Relaxed structures from a DFT study of Si on As's site at the As core of the Frank partial of vacancy type in GaAs (F-43m)

They can include metastable forms and reference structures, such as a clean host or a free molecule. Learned potentials proposed many of the starting structures, and made any amorphous part.

The defect in the dipole's cell (As307Ga308Si, charge -1), relaxed in r2SCAN:
616
Lattice="21.3215 -21.2769 -1.8854 20.0624 21.2769 1.9412 0 0 16.0337" pbc="T T T"
As 23.984 -11.878 0.048
Ga 26.31 -11.051 0.024
As 26.302 -8.589 0.032
Ga 28.547 -7.611 0.007
As 33.071 -7.43 0.036
Ga 7.856 -6.656 0.041
As 28.513 -5.202 0.022
Ga 24.011 -4.545 0.04
As 7.896 -4.194 0.031
Ga 30.555 -3.874 0.034
As 35.28 -3.722 0.05
Ga 10.26 -3.646 -0.045
Ga 3.35 -2.964 0.027
As 24.098 -2.11 0.037
Ga 29.537 -1.694 0.034
Ga 26.36 -1.223 0.02
As 3.492 -0.479 0.039
As 37.71 -0.347 0.047
As 19.111 -18.338 0.089
Ga 21.501 -17.578 0.091
As 21.595 -15.115 0.071
Ga 23.959 -14.343 0.058
Ga 16.952 -14.098 0.075
As 17.007 -11.634 0.068
Ga 19.354 -10.946 0.063
Ga 12.431 -10.404 0.075
As 19.383 -8.495 0.06
As 12.446 -7.951 0.085
Ga 21.707 -7.754 0.051
Ga 14.814 -7.385 0.056
Ga 35.275 -6.247 0.052
As 21.709 -5.308 0.051
As 14.842 -4.955 0.058
Ga 17.186 -4.318 0.063
Ga 37.638 -2.843 0.054
As 17.232 -1.899 0.085
Ga 19.547 -1.166 0.065
Ga 12.611 -0.581 0.089
Ga 10.944 3.293 0.368
Si 12.637 1.646 0.979
Ga 9.584 7.557 1.695
As 7.43 6.159 1.92
As 14.081 7.692 1.906
As 9.558 10.029 1.872
As 16.31 11.036 1.949
Ga 11.687 11.358 1.913
Ga 27.505 -14.313 2.009
As 27.497 -11.803 2.032
Ga 29.706 -10.623 2.002
As 29.77 -8.154 2.03
Ga 25.161 -7.772 2.038
Ga 31.893 -6.766 2.042
As 25.154 -5.318 2.041
Ga 27.411 -4.384 2.026
As 31.887 -4.255 2.042
As 4.491 -3.852 2.031
Ga 6.877 -3.201 2.044
Ga 34.054 -2.923 2.047
As 27.723 -1.952 2.029
Ga 22.988 -1.249 2.045
As 7.144 -0.705 2.042
As 34.066 -0.296 2.039
Ga 4.807 0.305 2.021
Ga 38.951 0.46 2.05
Ga 31.872 0.997 2.028
As 22.982 1.179 2.041
Ga 25.289 1.954 2.03
As 4.987 2.806 2.008
As 32.157 3.479 2.019
Ga 7.41 3.58 2.022
Ga 34.542 4.035 2.022
As 25.296 4.36 2.02
As 18.52 4.53 2.037
Ga 27.642 4.925 2.018
Ga 20.809 5.303 2.023
As 34.656 6.521 2.011
As 27.725 7.358 2.003
As 20.842 7.742 1.991
Ga 30.103 7.862 2.005
Ga 23.155 8.475 1.995
Ga 16.324 8.589 1.968
As 30.126 10.318 1.997
As 23.183 10.918 1.98
Ga 25.522 11.594 1.986
Ga 18.611 11.869 1.964
As 25.554 14.039 1.975
As 18.636 14.327 1.953
Ga 20.974 15.103 1.964
As 21.041 17.564 1.956
As 22.687 -18.407 2.099
Ga 17.942 -17.486 2.092
As 25.145 -15.152 2.06
As 18.07 -15.008 2.079
Ga 20.434 -14.276 2.076
As 20.488 -11.812 2.066
As 13.551 -11.335 2.068
Ga 22.828 -11.047 2.054
Ga 15.904 -10.714 2.071
As 22.848 -8.588 2.052
As 15.925 -8.264 2.071
As 8.958 -7.574 2.053
Ga 18.272 -7.617 2.065
Ga 11.308 -6.965 2.06
As 18.292 -5.18 2.067
As 11.322 -4.484 2.061
Ga 20.607 -4.451 2.057
Ga 13.732 -4.106 2.066
As 20.681 -2.014 2.057
As 13.692 -1.716 2.057
Ga 16.065 -1.052 2.072
As 16.228 1.341 2.055
Ga 18.499 2.099 2.056
Ga 13.93 5.292 2.107
As 11.509 4.747 2.471
As 12.712 1.515 3.398
As 10.839 6.907 3.669
Ga 12.894 8.286 3.9
As 12.893 10.726 3.924
Ga 15.129 11.78 3.95
As 15.149 14.26 3.943
As 17.501 17.604 3.947
As 19.967 20.878 3.946
Ga 26.296 -11.052 4.039
As 26.293 -8.588 4.044
As 12.45 -7.938 4.04
Ga 28.523 -7.582 4.027
As 33.075 -7.452 4.043
As 28.5 -5.182 4.038
Ga 24.014 -4.548 4.048
Ga 30.551 -3.869 4.043
As 35.279 -3.726 4.049
Ga 3.348 -2.964 4.027
Ga 29.533 -1.692 4.018
Ga 26.361 -1.229 4.044
As 3.494 -0.481 4
Ga 1.161 0.398 3.994
As 30.532 0.503 4.037
Ga 35.359 0.523 4.035
As 26.392 1.152 4.044
Ga 21.849 2.019 4.045
Ga 15.025 2.128 4.002
As 35.62 3.054 4.03
Ga 3.762 3.647 3.989
As 28.734 4.118 4.041
As 21.906 4.453 4.032
Ga 31.122 4.48 4.036
Ga 24.213 5.191 4.04
Ga 17.404 5.351 4.037
As 31.213 6.937 4.015
Ga 33.578 7.482 4.018
As 24.27 7.62 3.999
As 17.437 7.785 3.986
Ga 26.61 8.272 3.986
Ga 19.731 8.584 3.997
As 26.642 10.705 3.985
As 19.747 11.034 3.974
Ga 29.016 11.245 3.998
Ga 22.071 11.791 3.982
As 22.113 14.247 3.971
Ga 24.465 14.955 3.981
Ga 17.465 15.134 3.955
Ga 19.869 18.401 3.956
As 19.111 -18.339 4.1
Ga 21.501 -17.581 4.103
As 21.595 -15.117 4.082
Ga 23.958 -14.346 4.069
Ga 16.952 -14.104 4.081
As 23.976 -11.88 4.061
As 17.008 -11.638 4.073
Ga 19.355 -10.947 4.071
Ga 12.439 -10.392 4.057
As 19.384 -8.497 4.068
Ga 21.709 -7.756 4.059
Ga 14.815 -7.369 4.081
Ga 7.858 -6.649 4.059
Ga 35.275 -6.254 4.056
As 21.712 -5.31 4.059
As 14.837 -4.934 4.09
Ga 17.185 -4.313 4.071
As 7.9 -4.181 4.066
Ga 37.636 -2.844 4.061
As 24.098 -2.113 4.052
As 17.234 -1.893 4.056
Ga 19.549 -1.161 4.051
Ga 12.708 -0.781 4.119
As 37.708 -0.347 4.052
Ga 8.251 0.106 4.141
As 19.549 1.269 4.083
As 8.574 2.606 4.053
As 15.135 4.526 4.061
Ga 10.266 -3.646 4.167
Ga 11.049 3.167 4.256
As 10.352 -1.23 4.807
Ga 28.608 1.828 4.798
Ga 9.568 7.346 5.775
As 9.601 9.896 5.836
As 7.363 6.143 5.902
As 13.995 7.541 5.937
Ga 11.688 11.325 5.923
As 27.502 -11.809 6.039
Ga 29.726 -10.661 5.963
As 29.778 -8.181 6.008
Ga 31.892 -6.77 6.039
Ga 27.41 -4.378 6.047
As 31.888 -4.255 6.046
As 4.468 -3.854 6.039
As 27.739 -1.947 6.046
As 34.126 -0.327 6.047
Ga 4.667 0.336 6.026
Ga 31.931 0.876 6.038
As 22.935 1.169 6.048
Ga 25.214 1.913 6.038
As 4.955 2.817 5.998
As 32.154 3.416 6.028
Ga 7.383 3.594 6.014
Ga 34.528 4.026 6.033
As 25.336 4.342 6.026
Ga 27.666 5.06 6.023
Ga 20.796 5.292 6.037
As 34.655 6.513 6.024
As 27.711 7.457 6.01
As 20.857 7.734 5.997
Ga 30.107 7.882 6.013
Ga 16.249 8.522 5.979
Ga 23.167 8.478 6.002
As 30.135 10.333 6.005
As 23.188 10.92 5.988
As 16.282 10.987 5.96
Ga 25.531 11.58 5.995
Ga 18.59 11.845 5.974
As 25.56 14.031 5.988
As 18.625 14.309 5.962
Ga 20.966 15.095 5.971
As 21.038 17.558 5.961
As 22.693 -18.405 6.113
Ga 17.941 -17.484 6.101
As 25.149 -15.151 6.077
As 18.07 -15.005 6.089
Ga 20.435 -14.275 6.086
Ga 27.511 -14.319 6.051
As 20.488 -11.811 6.077
As 13.541 -11.315 6.074
Ga 22.827 -11.046 6.068
Ga 15.903 -10.727 6.077
As 22.847 -8.586 6.064
As 15.927 -8.283 6.074
Ga 25.16 -7.77 6.052
As 8.976 -7.582 6.06
Ga 18.27 -7.621 6.073
Ga 11.36 -7.093 6.072
As 25.154 -5.316 6.054
As 18.287 -5.185 6.073
As 11.41 -4.667 6.076
Ga 20.602 -4.456 6.063
Ga 13.745 -4.008 6.095
Ga 6.835 -3.171 6.061
Ga 34.069 -2.941 6.053
As 20.652 -2.021 6.065
As 13.852 -1.566 6.13
Ga 22.965 -1.259 6.053
Ga 16.198 -1.021 6.081
As 6.924 -0.642 6.077
Ga 38.959 0.457 6.057
As 16.043 1.382 6.115
Ga 18.376 2.114 6.072
As 18.495 4.54 6.06
Ga 13.895 5.092 6.069
As 12.11 3.451 6.401
As 10.381 -1.191 7.334
Ga 28.608 1.83 7.272
As 10.7 6.894 7.843
Ga 12.834 8.216 7.933
As 12.875 10.679 7.935
Ga 28.546 -7.614 8.03
As 33.07 -7.44 8.048
As 28.513 -5.203 8.041
As 7.915 -4.177 8.044
Ga 10.277 -3.619 7.976
Ga 3.351 -2.958 8.043
Ga 29.534 -1.693 8.049
Ga 26.357 -1.223 8.038
Ga 8.334 0.21 7.955
Ga 1.16 0.4 8.032
As 30.53 0.504 8.036
As 26.392 1.157 8.032
As 8.595 2.82 8.039
As 35.621 3.051 8.037
Ga 3.773 3.649 8.002
As 28.733 4.124 8.01
As 21.912 4.451 8.037
Ga 31.123 4.481 8.016
Ga 24.217 5.19 8.013
As 31.213 6.939 8.016
Ga 33.574 7.497 8.022
As 24.27 7.62 8.011
As 17.448 7.785 7.98
Ga 26.609 8.27 8.031
Ga 19.74 8.585 7.99
As 26.64 10.702 8.01
As 19.749 11.033 7.979
Ga 29.012 11.242 8.008
Ga 15.111 11.764 7.956
Ga 22.072 11.791 7.988
As 22.11 14.246 7.978
As 15.142 14.252 7.951
Ga 24.459 14.955 7.985
Ga 17.461 15.131 7.962
As 17.502 17.604 7.954
Ga 19.875 18.404 7.963
As 19.991 20.882 7.954
As 19.111 -18.337 8.107
Ga 21.502 -17.577 8.112
As 21.599 -15.114 8.092
Ga 23.964 -14.342 8.085
Ga 16.953 -14.098 8.092
As 23.983 -11.878 8.07
As 17.008 -11.633 8.086
Ga 26.308 -11.053 8.054
Ga 19.355 -10.945 8.081
Ga 12.433 -10.404 8.091
As 26.302 -8.59 8.053
As 19.383 -8.494 8.078
As 12.449 -7.951 8.101
Ga 21.707 -7.753 8.069
Ga 14.817 -7.387 8.073
Ga 7.866 -6.645 8.056
Ga 35.274 -6.253 8.067
As 21.707 -5.307 8.069
As 14.846 -4.956 8.074
Ga 24.01 -4.546 8.057
Ga 17.189 -4.317 8.081
Ga 30.553 -3.872 8.051
As 35.279 -3.725 8.065
Ga 37.637 -2.845 8.07
As 24.095 -2.11 8.055
As 17.235 -1.897 8.104
Ga 19.551 -1.167 8.083
Ga 12.705 -0.598 8.1
As 3.494 -0.473 8.053
As 37.709 -0.348 8.063
Ga 35.359 0.521 8.059
As 19.555 1.264 8.05
Ga 21.853 2.017 8.054
As 15.113 4.528 8.11
Ga 17.386 5.353 8.076
Ga 14.952 2.123 8.223
Ga 10.739 4.396 8.155
As 12.601 1.729 8.867
Ga 9.494 7.573 9.828
As 14.095 7.669 9.936
As 9.54 10.035 9.9
Ga 11.689 11.346 9.931
Ga 27.41 -4.383 10.043
As 4.502 -3.84 10.045
Ga 6.89 -3.174 10.044
As 27.722 -1.951 10.045
As 7.166 -0.663 10.026
Ga 4.811 0.313 10.032
Ga 31.872 0.997 10.045
Ga 25.288 1.954 10.048
As 4.969 2.814 10.024
As 32.157 3.479 10.036
Ga 7.377 3.599 10.023
Ga 34.543 4.035 10.038
As 25.295 4.36 10.037
Ga 27.641 4.925 10.035
Ga 20.816 5.304 10.043
As 7.378 6.176 9.96
As 34.657 6.521 10.027
As 27.725 7.358 10.02
As 20.847 7.744 10.006
Ga 30.104 7.861 10.022
Ga 23.16 8.479 10.011
Ga 16.339 8.591 9.977
As 30.127 10.317 10.013
As 23.189 10.922 9.996
As 16.309 11.034 9.965
Ga 25.528 11.601 10.003
Ga 18.613 11.869 9.979
As 25.563 14.049 9.991
As 18.637 14.326 9.97
Ga 20.976 15.105 9.98
As 21.042 17.565 9.973
As 22.691 -18.405 10.121
Ga 17.942 -17.486 10.11
As 25.151 -15.151 10.094
As 18.07 -15.008 10.097
Ga 20.435 -14.276 10.095
Ga 27.512 -14.312 10.082
As 20.488 -11.811 10.085
As 27.498 -11.802 10.066
As 13.551 -11.336 10.084
Ga 22.828 -11.047 10.076
Ga 15.904 -10.713 10.089
Ga 29.711 -10.628 10.052
As 22.848 -8.587 10.071
As 15.925 -8.262 10.09
As 29.772 -8.158 10.051
Ga 25.16 -7.772 10.059
As 8.96 -7.575 10.066
Ga 18.271 -7.615 10.083
Ga 11.31 -6.967 10.074
Ga 31.894 -6.768 10.056
As 25.153 -5.318 10.058
As 18.29 -5.177 10.087
As 11.324 -4.486 10.076
Ga 20.606 -4.449 10.076
As 31.888 -4.257 10.055
Ga 13.733 -4.111 10.082
Ga 34.054 -2.924 10.062
As 20.677 -2.012 10.08
As 13.698 -1.718 10.09
Ga 22.986 -1.248 10.065
Ga 16.072 -1.06 10.1
As 34.066 -0.296 10.055
Ga 38.95 0.46 10.065
As 22.98 1.18 10.06
As 16.24 1.333 10.115
Ga 18.509 2.098 10.078
As 18.528 4.529 10.063
Ga 13.999 5.274 10.133
As 11.576 4.761 10.53
As 12.736 1.494 11.383
As 10.861 6.88 11.706
Ga 12.905 8.289 11.923
As 12.894 10.727 11.939
Ga 28.523 -7.579 12.045
Ga 3.35 -2.962 12.041
Ga 29.535 -1.692 12.033
As 3.492 -0.478 12.009
Ga 1.16 0.4 12.008
As 8.55 2.586 12.042
As 35.62 3.054 12.047
Ga 3.769 3.648 12.021
As 31.213 6.937 12.032
Ga 33.578 7.482 12.034
As 24.27 7.621 12.016
As 17.443 7.789 12
Ga 26.61 8.273 12.002
Ga 19.737 8.588 12.011
As 26.642 10.706 12.001
As 19.751 11.038 11.989
Ga 29.017 11.244 12.013
Ga 15.131 11.781 11.968
Ga 22.075 11.796 11.997
As 15.149 14.261 11.958
As 22.12 14.253 11.987
Ga 24.472 14.965 11.997
Ga 17.466 15.135 11.971
As 17.501 17.605 11.963
Ga 19.869 18.403 11.971
As 19.966 20.88 11.961
As 19.112 -18.339 12.118
Ga 21.503 -17.582 12.124
As 21.594 -15.118 12.102
Ga 23.957 -14.347 12.095
Ga 16.95 -14.103 12.098
As 23.977 -11.88 12.082
As 17.007 -11.638 12.09
Ga 26.297 -11.052 12.069
Ga 19.354 -10.947 12.088
Ga 12.439 -10.394 12.073
As 26.294 -8.587 12.064
As 19.384 -8.496 12.085
As 12.45 -7.941 12.056
Ga 21.708 -7.755 12.076
Ga 14.813 -7.366 12.1
As 33.076 -7.446 12.055
Ga 7.856 -6.652 12.07
Ga 35.276 -6.251 12.072
As 21.711 -5.309 12.077
As 28.5 -5.18 12.054
As 14.833 -4.93 12.112
Ga 24.014 -4.547 12.065
Ga 17.182 -4.313 12.093
As 7.895 -4.184 12.069
Ga 30.553 -3.871 12.058
As 35.28 -3.724 12.064
Ga 37.637 -2.842 12.077
As 24.099 -2.112 12.069
As 17.226 -1.893 12.091
Ga 19.543 -1.16 12.075
Ga 26.362 -1.228 12.061
As 37.709 -0.346 12.068
As 30.533 0.503 12.054
Ga 35.359 0.523 12.052
As 26.393 1.153 12.061
As 19.548 1.27 12.11
Ga 21.848 2.019 12.066
Ga 15.016 2.135 12.054
As 28.734 4.118 12.058
As 15.141 4.531 12.118
As 21.908 4.453 12.053
Ga 31.122 4.48 12.053
Ga 24.214 5.191 12.058
Ga 17.411 5.354 12.062
Ga 10.262 -3.656 12.179
Ga 12.696 -0.784 12.152
Ga 8.236 0.087 12.154
Ga 11.011 3.084 12.206
As 10.334 -1.242 12.815
Ga 28.609 1.828 12.815
As 7.426 6.13 13.947
Ga 9.687 7.296 13.932
As 9.627 9.868 13.861
Ga 11.688 11.331 13.943
Ga 29.743 -10.664 13.976
As 29.781 -8.181 14.021
Ga 4.654 0.329 14.04
As 4.982 2.809 14.02
As 32.154 3.416 14.045
Ga 7.429 3.58 14.034
Ga 34.528 4.026 14.05
As 25.337 4.342 14.044
Ga 27.667 5.06 14.04
As 34.653 6.513 14.041
As 27.711 7.457 14.027
As 14.006 7.602 13.972
As 20.854 7.736 14.015
Ga 30.107 7.882 14.03
Ga 16.262 8.541 13.992
Ga 23.165 8.478 14.018
As 30.134 10.333 14.021
As 23.186 10.919 14.004
As 16.292 11.003 13.977
Ga 25.53 11.578 14.011
Ga 18.597 11.854 13.988
As 25.559 14.03 14.004
As 18.629 14.316 13.978
Ga 20.969 15.099 13.986
As 21.04 17.561 13.976
As 22.703 -18.407 14.13
Ga 17.939 -17.485 14.117
As 25.159 -15.156 14.093
As 18.067 -15.006 14.105
Ga 20.43 -14.275 14.102
Ga 27.532 -14.339 14.07
As 20.486 -11.811 14.093
As 27.516 -11.82 14.055
As 13.54 -11.315 14.092
Ga 22.824 -11.045 14.084
Ga 15.901 -10.727 14.094
As 22.847 -8.585 14.08
As 15.926 -8.282 14.091
Ga 25.159 -7.766 14.068
As 8.971 -7.582 14.075
Ga 18.27 -7.622 14.09
Ga 11.357 -7.1 14.087
Ga 31.894 -6.771 14.054
As 25.154 -5.314 14.07
As 18.288 -5.187 14.092
As 11.405 -4.677 14.089
Ga 20.602 -4.456 14.081
Ga 27.41 -4.375 14.062
As 31.889 -4.254 14.062
Ga 13.735 -4 14.117
As 4.454 -3.869 14.053
Ga 6.819 -3.204 14.067
Ga 34.07 -2.941 14.07
As 20.653 -2.022 14.083
As 27.742 -1.946 14.061
Ga 22.965 -1.259 14.071
Ga 16.172 -1.012 14.111
As 6.887 -0.691 14.065
As 34.126 -0.328 14.064
Ga 38.96 0.458 14.074
Ga 31.932 0.876 14.055
As 22.937 1.168 14.066
Ga 25.216 1.913 14.055
Ga 18.363 2.116 14.097
As 18.493 4.543 14.085
Ga 13.883 5.162 14.109
Ga 20.795 5.293 14.057
As 13.821 -1.556 14.175
As 16.027 1.392 14.16
As 12.039 3.59 14.286
As 10.325 -1.232 15.336
Ga 28.609 1.83 15.288
As 10.934 6.752 15.901
Ga 12.791 8.308 15.95
Ga 8.245 0.098 15.974
As 26.394 1.157 16.049
Ga 3.788 3.644 16.021
As 28.734 4.124 16.027
Ga 31.123 4.482 16.033
Ga 24.217 5.19 16.03
As 31.213 6.939 16.033
Ga 33.573 7.497 16.039
As 24.267 7.619 16.028
As 17.445 7.797 16
Ga 26.607 8.268 16.048
Ga 19.737 8.586 16.009
As 12.901 10.745 15.953
As 26.637 10.7 16.027
As 19.747 11.034 15.996
Ga 29.01 11.242 16.024
Ga 15.129 11.796 15.974
Ga 22.069 11.788 16.005
As 22.104 14.241 15.995
As 15.152 14.275 15.968
Ga 24.451 14.944 16.001
Ga 17.469 15.144 15.979
As 17.507 17.613 15.971
Ga 19.879 18.408 15.979
As 19.994 20.885 15.97
Ga 1.161 0.399 16.05
As 30.531 0.503 16.053
Ga 35.36 0.521 16.076
As 19.554 1.264 16.067
Ga 21.852 2.017 16.07
As 8.536 2.619 16.068
As 35.619 3.051 16.054
As 21.913 4.451 16.055
As 15.089 4.559 16.133
Ga 17.367 5.367 16.091
Ga 14.867 2.166 16.23
